Relaxed structures from a DFT study of these cases:
- atomic P on the Al-terminated RuAl(100) surface; 1.4 P atoms/nm²
- subsurface interstitial P under the Al-terminated RuAl(100) surface; 1.4 P atoms/nm²
- inward diffusion of P at the Al-terminated RuAl(100) surface; 1.4 P atoms/nm²
- outward diffusion of P at the Al-terminated RuAl(100) surface; 1.4 P atoms/nm²
- the transition state for diffusion of P into the Al-terminated RuAl(100) surface; 1.4 P atoms/nm²

They can include metastable forms, forms that only their symmetry keeps from distorting, and reference structures, such as a clean host or a free molecule. Many lattices were held, and may come from another functional. Learned potentials proposed many of the starting structures, and made any amorphous part.

A slab (40 Al, 1 P and 32 Ru atoms), relaxed in rev-vdW-DF2 with the first 24 atoms held:
73
Lattice="8.4615 0 0 0 8.4615 0 0 0 25.5" pbc="T T F"
Al 0 0 5.5
Al 4.231 0 5.5
Al 2.115 2.115 5.5
Al 6.346 2.115 5.5
Al 0 4.231 5.5
Al 4.231 4.231 5.5
Al 2.115 6.346 5.5
Al 6.346 6.346 5.5
Ru 2.115 0 6.996
Ru 6.346 0 6.996
Ru 0 2.115 6.996
Ru 4.231 2.115 6.996
Ru 2.115 4.231 6.996
Ru 6.346 4.231 6.996
Ru 0 6.346 6.996
Ru 4.231 6.346 6.996
Al 0 0 8.492
Al 4.231 0 8.492
Al 2.115 2.115 8.492
Al 6.346 2.115 8.492
Al 0 4.231 8.492
Al 4.231 4.231 8.492
Al 2.115 6.346 8.492
Al 6.346 6.346 8.492
Ru 2.115 0 9.987
Ru 6.346 0 9.987
Ru 0 2.116 9.989
Ru 4.231 2.115 9.983
Ru 2.115 4.231 9.987
Ru 6.346 4.231 9.987
Ru 0 6.346 9.987
Ru 4.231 6.346 9.989
Al 4.23 0.005 11.476
Al 2.119 2.116 11.476
Al 6.341 2.116 11.476
Al -0.001 4.235 11.479
Al 4.23 4.227 11.476
Al 2.111 6.347 11.479
Al 6.349 6.347 11.479
Al -0.001 8.459 11.479
Ru 2.117 0.004 12.969
Ru 6.342 0.004 12.969
Ru -0.001 2.116 12.964
Ru 4.23 2.117 12.98
Ru 2.117 4.229 12.969
Ru 6.342 4.229 12.969
Ru 4.23 6.347 12.964
Ru 8.46 6.348 12.977
Al 8.461 0.013 14.456
Al 2.093 2.117 14.466
Al 6.368 2.117 14.466
Al 8.46 4.221 14.455
Al 4.23 4.254 14.466
Al 2.125 6.348 14.455
Al 6.333 6.347 14.456
Al 4.23 8.44 14.467
Ru 4.23 2.117 15.922
Ru 2.115 0.003 15.992
Ru 6.344 0.003 15.992
Ru 2.116 4.231 15.991
Ru 6.344 4.231 15.992
Ru 8.46 6.348 16.001
Ru 8.46 2.117 16.066
Ru 4.23 6.348 16.067
Al 4.23 0.039 17.345
Al 2.151 2.118 17.344
Al 6.308 2.117 17.344
Al 0 4.238 17.276
Al 4.23 4.196 17.344
Al 2.109 6.347 17.276
Al 6.351 6.347 17.276
Al -0.001 8.457 17.276
P 4.229 2.118 18.715

A slab (40 Al, 1 P and 32 Ru atoms), relaxed in rev-vdW-DF2 with the first 24 atoms held:
73
Lattice="8.4615 0 0 0 8.4615 0 0 0 25.5" pbc="T T F"
Al 0 0 5.5
Al 4.231 0 5.5
Al 2.115 2.115 5.5
Al 6.346 2.115 5.5
Al 0 4.231 5.5
Al 4.231 4.231 5.5
Al 2.115 6.346 5.5
Al 6.346 6.346 5.5
Ru 2.115 0 6.996
Ru 6.346 0 6.996
Ru 0 2.115 6.996
Ru 4.231 2.115 6.996
Ru 2.115 4.231 6.996
Ru 6.346 4.231 6.996
Ru 0 6.346 6.996
Ru 4.231 6.346 6.996
Al 0 0 8.492
Al 4.231 0 8.492
Al 2.115 2.115 8.492
Al 6.346 2.115 8.492
Al 0 4.231 8.492
Al 4.231 4.231 8.492
Al 2.115 6.346 8.492
Al 6.346 6.346 8.492
Ru 2.115 0.002 9.99
Ru 4.226 2.115 9.989
Ru 8.461 2.115 9.978
Ru 2.115 4.229 9.99
Ru 6.344 4.232 9.989
Ru 0.004 6.346 9.988
Ru 4.239 6.346 10
Ru 6.344 8.46 9.989
Al 8.453 0.024 11.471
Al 2.088 2.115 11.483
Al 6.356 2.115 11.467
Al 8.453 4.207 11.471
Al 4.222 4.253 11.477
Al 2.168 6.346 11.46
Al 6.341 6.346 11.476
Al 4.222 8.439 11.477
Ru 4.213 2.115 12.916
Ru 0.074 6.346 12.894
Ru 6.329 0.01 12.983
Ru 8.446 2.115 12.992
Ru 2.102 4.246 12.998
Ru 6.329 4.221 12.983
Ru 2.102 8.446 12.997
Ru 4.249 6.346 13.127
Al 6.632 6.346 14.301
Al 4.162 0.166 14.415
Al 6.284 2.115 14.443
Al 4.162 4.065 14.415
Al 8.448 4.248 14.449
Al 8.448 8.445 14.449
Al 2.092 2.115 14.457
Al 2.026 6.346 14.492
P 4.58 6.346 15.416
Ru 8.375 2.115 15.958
Ru 4.171 2.115 16.067
Ru 2.119 4.285 16.127
Ru 6.162 4.389 16.051
Ru 8.419 6.346 16.066
Ru 6.162 8.304 16.051
Ru 2.119 8.407 16.126
Al 6.31 2.116 17.224
Al 8.375 0.042 17.253
Al 1.991 2.115 17.284
Al 8.375 4.189 17.253
Ru 4.174 6.346 17.517
Al 4.145 0.266 17.648
Al 4.145 3.965 17.648
Al 1.804 6.347 17.62
Al 6.575 6.346 17.699

A slab (40 Al, 1 P and 32 Ru atoms), relaxed in rev-vdW-DF2 with the first 24 atoms held:
73
Lattice="8.4615 0 0 0 8.4615 0 0 0 25.5" pbc="T T F"
Al 0 0 5.5
Al 4.231 0 5.5
Al 2.115 2.115 5.5
Al 6.346 2.115 5.5
Al 0 4.231 5.5
Al 4.231 4.231 5.5
Al 2.115 6.346 5.5
Al 6.346 6.346 5.5
Ru 2.115 0 6.996
Ru 6.346 0 6.996
Ru 0 2.115 6.996
Ru 4.231 2.115 6.996
Ru 2.115 4.231 6.996
Ru 6.346 4.231 6.996
Ru 0 6.346 6.996
Ru 4.231 6.346 6.996
Al 0 0 8.492
Al 4.231 0 8.492
Al 2.115 2.115 8.492
Al 6.346 2.115 8.492
Al 0 4.231 8.492
Al 4.231 4.231 8.492
Al 2.115 6.346 8.492
Al 6.346 6.346 8.492
Ru 2.115 0.001 9.987
Ru 6.346 0 9.986
Ru 0 2.115 9.985
Ru 4.231 2.115 9.985
Ru 2.115 4.232 9.982
Ru 6.347 4.231 9.985
Ru 0 6.346 9.988
Ru 4.231 6.346 9.988
Al 4.232 0.001 11.477
Al 8.46 0.001 11.477
Al 2.116 2.117 11.471
Al 6.346 2.114 11.473
Al 0 4.229 11.472
Al 4.231 4.229 11.472
Al 2.115 6.349 11.473
Al 6.346 6.349 11.473
Ru 2.115 0.006 12.974
Ru 6.346 0 12.974
Ru 0 2.115 12.965
Ru 4.231 2.115 12.965
Ru 2.115 4.232 12.957
Ru 6.346 4.231 12.962
Ru 4.233 6.345 12.97
Ru 8.459 6.345 12.97
Al 2.116 2.116 14.442
Al 6.347 2.119 14.443
Al 6.346 6.343 14.445
Al 2.116 6.361 14.413
Al 0.002 4.237 14.457
Al 4.23 4.237 14.456
Al 0.009 8.45 14.456
Al 4.222 8.45 14.456
Ru 0.017 2.118 15.978
Ru 4.215 2.118 15.978
Ru 6.346 4.248 15.998
Ru 2.115 4.284 15.976
Ru 6.346 8.439 16.006
Ru 0.045 6.334 16.058
Ru 4.187 6.334 16.058
Ru 2.116 8.428 16.118
Al 6.346 2.121 17.234
P 2.116 6.346 17.183
Al 4.269 0.037 17.284
Al 8.423 0.037 17.284
Al 2.116 2.181 17.289
Al 6.346 6.327 17.288
Al 4.261 4.173 17.385
Al 8.432 4.173 17.386
Al 2.115 4.849 19.023

A slab (40 Al, 1 P and 32 Ru atoms), relaxed in rev-vdW-DF2 with the first 24 atoms held:
73
Lattice="8.4615 0 0 0 8.4615 0 0 0 25.5" pbc="T T F"
Al 0 0 5.5
Al 4.231 0 5.5
Al 2.115 2.115 5.5
Al 6.346 2.115 5.5
Al 0 4.231 5.5
Al 4.231 4.231 5.5
Al 2.115 6.346 5.5
Al 6.346 6.346 5.5
Ru 2.115 0 6.996
Ru 6.346 0 6.996
Ru 0 2.115 6.996
Ru 4.231 2.115 6.996
Ru 2.115 4.231 6.996
Ru 6.346 4.231 6.996
Ru 0 6.346 6.996
Ru 4.231 6.346 6.996
Al 0 0 8.492
Al 4.231 0 8.492
Al 2.115 2.115 8.492
Al 6.346 2.115 8.492
Al 0 4.231 8.492
Al 4.231 4.231 8.492
Al 2.115 6.346 8.492
Al 6.346 6.346 8.492
Ru 6.328 0.018 10.006
Ru 0 2.125 9.985
Ru 4.249 2.097 10.006
Ru 2.115 4.231 9.975
Ru 6.356 4.231 9.985
Ru 0.001 6.345 9.975
Ru 4.221 6.346 9.985
Ru 2.115 8.452 9.985
Al 2.147 2.119 11.427
Al 4.227 4.199 11.427
Al 6.349 6.377 11.427
Al 8.43 8.457 11.427
Al 6.376 2.145 11.502
Al 0.028 4.258 11.485
Al 2.087 6.318 11.486
Al 4.201 8.432 11.502
Ru 2.005 0.002 12.933
Ru 0.11 2.112 12.933
Ru 6.343 4.341 12.932
Ru 4.233 6.236 12.933
Ru 4.227 2.118 13.036
Ru 2.155 4.19 13
Ru 8.42 6.386 13
Ru 6.35 8.457 13.034
Al 6.793 2.563 14.404
Al 3.782 8.014 14.406
Al 0.001 0.024 14.546
Al 2.113 2.089 14.546
Al 4.255 4.231 14.546
Al 0.1 4.33 14.501
Al 2.014 6.245 14.501
Al 6.32 6.344 14.546
P 5.29 1.056 14.73
Ru 0.036 2.12 16.134
Ru 2.141 4.202 16.106
Ru 6.351 4.266 16.135
Ru 4.223 6.307 16.134
Ru 8.433 6.372 16.106
Ru 2.076 8.453 16.135
Ru 4.19 2.153 16.341
Ru 6.384 8.42 16.344
Al 6.411 2.18 17.428
Al 0.028 4.259 17.361
Al 2.084 6.315 17.362
Al 4.163 8.394 17.429
Al 0.057 0.005 17.462
Al 2.056 2.108 17.461
Al 4.235 4.286 17.461
Al 6.338 6.285 17.462

A slab (40 Al, 1 P and 32 Ru atoms), relaxed in rev-vdW-DF2 with the first 24 atoms held:
73
Lattice="8.4615 0 0 0 8.4615 0 0 0 25.5" pbc="T T F"
Al 0 0 5.5
Al 4.231 0 5.5
Al 2.115 2.115 5.5
Al 6.346 2.115 5.5
Al 0 4.231 5.5
Al 4.231 4.231 5.5
Al 2.115 6.346 5.5
Al 6.346 6.346 5.5
Ru 2.115 0 6.996
Ru 6.346 0 6.996
Ru 0 2.115 6.996
Ru 4.231 2.115 6.996
Ru 2.115 4.231 6.996
Ru 6.346 4.231 6.996
Ru 0 6.346 6.996
Ru 4.231 6.346 6.996
Al 0 0 8.492
Al 4.231 0 8.492
Al 2.115 2.115 8.492
Al 6.346 2.115 8.492
Al 0 4.231 8.492
Al 4.231 4.231 8.492
Al 2.115 6.346 8.492
Al 6.346 6.346 8.492
Ru 4.306 2.116 9.992
Ru 8.386 2.116 9.99
Ru 6.347 4.248 10.034
Ru 2.116 4.306 9.992
Ru 4.249 6.346 10.033
Ru 8.444 6.346 10.036
Ru 2.116 8.385 9.991
Ru 6.348 8.444 10.034
Al 2.115 2.112 10.962
Al 6.347 2.115 11.525
Al 4.252 4.252 11.543
Al 8.444 4.25 11.544
Al 2.119 6.345 11.527
Al 4.253 8.441 11.542
Al 8.443 8.443 11.544
Al 6.346 6.346 11.603
Ru 6.347 0.031 13.109
P 2.118 2.115 13.116
Ru 4.306 2.116 13.123
Ru 8.39 2.117 13.122
Ru 6.347 4.2 13.109
Ru 2.117 4.307 13.125
Ru 0.032 6.347 13.109
Ru 4.205 6.347 13.11
Ru 2.117 8.386 13.119
Al 6.346 6.347 14.604
Al 6.345 2.116 14.717
Al 4.247 4.247 14.67
Al 8.449 4.25 14.667
Al 2.117 6.348 14.717
Al 4.247 8.449 14.668
Al 8.448 8.446 14.665
Al 2.112 2.127 15.264
Ru 6.346 0.005 16.208
Ru 6.346 4.23 16.207
Ru 0.004 6.349 16.212
Ru 4.227 6.349 16.211
Ru 4.258 2.118 16.36
Ru 8.433 2.119 16.356
Ru 2.115 4.264 16.36
Ru 2.115 8.439 16.352
Al 4.272 4.273 17.531
Al 8.421 4.271 17.531
Al 6.346 6.348 17.456
Al 4.269 8.426 17.53
Al 8.423 8.427 17.528
Al 6.347 2.118 17.569
Al 2.118 6.354 17.57
Al 2.115 2.12 17.751

A slab (40 Al, 1 P and 32 Ru atoms), relaxed in rev-vdW-DF2 with the first 24 atoms held:
73
Lattice="8.4615 0 0 0 8.4615 0 0 0 25.5" pbc="T T F"
Al 0 0 5.5
Al 4.231 0 5.5
Al 2.115 2.115 5.5
Al 6.346 2.115 5.5
Al 0 4.231 5.5
Al 4.231 4.231 5.5
Al 2.115 6.346 5.5
Al 6.346 6.346 5.5
Ru 2.115 0 6.996
Ru 6.346 0 6.996
Ru 0 2.115 6.996
Ru 4.231 2.115 6.996
Ru 2.115 4.231 6.996
Ru 6.346 4.231 6.996
Ru 0 6.346 6.996
Ru 4.231 6.346 6.996
Al 0 0 8.492
Al 4.231 0 8.492
Al 2.115 2.115 8.492
Al 6.346 2.115 8.492
Al 0 4.231 8.492
Al 4.231 4.231 8.492
Al 2.115 6.346 8.492
Al 6.346 6.346 8.492
Ru 6.348 0.001 9.992
Ru 4.24 2.115 9.991
Ru 8.456 2.115 9.983
Ru 2.112 4.236 9.991
Ru 6.348 4.229 9.992
Ru 4.23 6.346 9.98
Ru 8.461 6.346 9.993
Ru 2.112 8.456 9.991
Al 2.094 2.115 11.411
Al 0.007 0.035 11.486
Al 6.379 2.115 11.482
Al 0.008 4.196 11.486
Al 4.218 4.24 11.478
Al 2.13 6.346 11.479
Al 6.324 6.346 11.475
Al 4.218 8.453 11.477
Ru 0.008 6.346 12.905
Ru 6.343 0.016 12.974
Ru 2.109 0.073 13.042
Ru 4.182 2.115 12.956
Ru 2.108 4.157 13.042
Ru 6.343 4.215 12.974
Ru 4.21 6.347 12.981
Ru 0.062 2.115 13.18
P 2.285 2.114 14.308
Al 6.213 2.116 14.395
Al 4.271 4.259 14.429
Al 8.398 4.398 14.396
Al 2.084 6.346 14.415
Al 6.347 6.347 14.424
Al 8.398 8.294 14.396
Al 4.271 8.434 14.429
Al 0.06 2.115 15.704
Ru 4.131 2.115 15.943
Ru 1.995 0.15 16.009
Ru 1.994 4.079 16.01
Ru 4.206 6.346 15.953
Ru 8.448 6.346 16.039
Ru 6.39 0.087 16.107
Ru 6.388 4.145 16.107
Al 4.174 4.254 17.228
Al 2.134 6.346 17.2
Al 6.285 6.347 17.25
Al 4.175 8.437 17.228
Al 6.049 2.116 17.547
Al 8.46 4.456 17.565
Al 0.001 8.235 17.566
Al 2.329 2.114 17.669
Ru 8.418 2.115 18.001
